Relaxed crystal structures

V2ZnN (Cmcm), relaxed in PBEsol:
{"group": "Cmcm", "cell": {"a": 2.8, "b": 15.491, "c": 4.066}, "sites": [["V", "4c", 0, 0.1149, 0.25], ["V", "4c", 0, 0.2902, 0.25], ["Zn", "4c", 0, 0.4579, 0.25], ["N", "4c", 0, 0.7008, 0.25]]}

Nb2AuN (Cmcm), relaxed in r2SCAN:
{"group": "Cmcm", "cell": {"a": 3.034, "b": 17.049, "c": 4.428}, "sites": [["Nb", "4c", 0, 0.1127, 0.25], ["Nb", "4c", 0, 0.292, 0.25], ["Au", "4c", 0, 0.4548, 0.25], ["N", "4c", 0, 0.7007, 0.25]]}

Nb2AuN (Cmcm), relaxed in PBEsol:
{"group": "Cmcm", "cell": {"a": 3.039, "b": 16.817, "c": 4.389}, "sites": [["Nb", "4c", 0, 0.1111, 0.25], ["Nb", "4c", 0, 0.2895, 0.25], ["Au", "4c", 0, 0.4543, 0.25], ["N", "4c", 0, 0.6991, 0.25]]}

Nb2GeN (Cmcm), relaxed in r2SCAN:
{"group": "Cmcm", "cell": {"a": 2.936, "b": 16.443, "c": 4.541}, "sites": [["Nb", "4c", 0, 0.1049, 0.25], ["Nb", "4c", 0, 0.3013, 0.25], ["Ge", "4c", 0, 0.4586, 0.25], ["N", "4c", 0, 0.7034, 0.25]]}

Nb2GaN (Cmcm), relaxed in r2SCAN:
{"group": "Cmcm", "cell": {"a": 2.942, "b": 16.781, "c": 4.432}, "sites": [["Nb", "4c", 0, 0.1086, 0.25], ["Nb", "4c", 0, 0.2997, 0.25], ["Ga", "4c", 0, 0.4596, 0.25], ["N", "4c", 0, 0.7039, 0.25]]}

Mo2GaN (Cmcm), relaxed in r2SCAN:
{"group": "Cmcm", "cell": {"a": 2.862, "b": 16.661, "c": 4.226}, "sites": [["Mo", "4c", 0, 0.1145, 0.25], ["Mo", "4c", 0, 0.3102, 0.25], ["Ga", "4c", 0, 0.4624, 0.25], ["N", "4c", 0, 0.71, 0.25]]}

Nb2ZnN (Cmcm), relaxed in r2SCAN:
{"group": "Cmcm", "cell": {"a": 2.964, "b": 16.86, "c": 4.349}, "sites": [["Nb", "4c", 0, 0.1108, 0.25], ["Nb", "4c", 0, 0.3001, 0.25], ["Zn", "4c", 0, 0.4617, 0.25], ["N", "4c", 0, 0.7044, 0.25]]}

Ni2PtN (Cmcm), relaxed in PBEsol:
{"group": "Cmcm", "cell": {"a": 2.722, "b": 16.512, "c": 3.84}, "sites": [["Ni", "4c", 0, 0.1211, 0.25], ["Ni", "4c", 0, 0.2897, 0.25], ["Pt", "4c", 0, 0.448, 0.25], ["N", "4c", 0, 0.6992, 0.25]]}

TaNbAuN (Cmcm), relaxed in r2SCAN:
{"group": "Cmcm", "cell": {"a": 2.969, "b": 17.528, "c": 4.356}, "sites": [["Nb", "4c", 0, 0.1134, 0.25], ["Ta", "4c", 0, 0.2989, 0.25], ["Au", "4c", 0, 0.4548, 0.25], ["N", "4c", 0, 0.7056, 0.25]]}

Ti2BeN (Cmcm), relaxed in PBEsol:
{"group": "Cmcm", "cell": {"a": 2.954, "b": 15.259, "c": 4.007}, "sites": [["Ti", "4c", 0, 0.1008, 0.25], ["Ti", "4c", 0, 0.2908, 0.25], ["Be", "4c", 0, 0.4638, 0.25], ["N", "4c", 0, 0.6959, 0.25]]}

Ti2HgN (Cmcm), relaxed in r2SCAN:
{"group": "Cmcm", "cell": {"a": 3.04, "b": 17.404, "c": 4.261}, "sites": [["Ti", "4c", 0, 0.1238, 0.25], ["Ti", "4c", 0, 0.2849, 0.25], ["Hg", "4c", 0, 0.4492, 0.25], ["N", "4c", 0, 0.7033, 0.25]]}
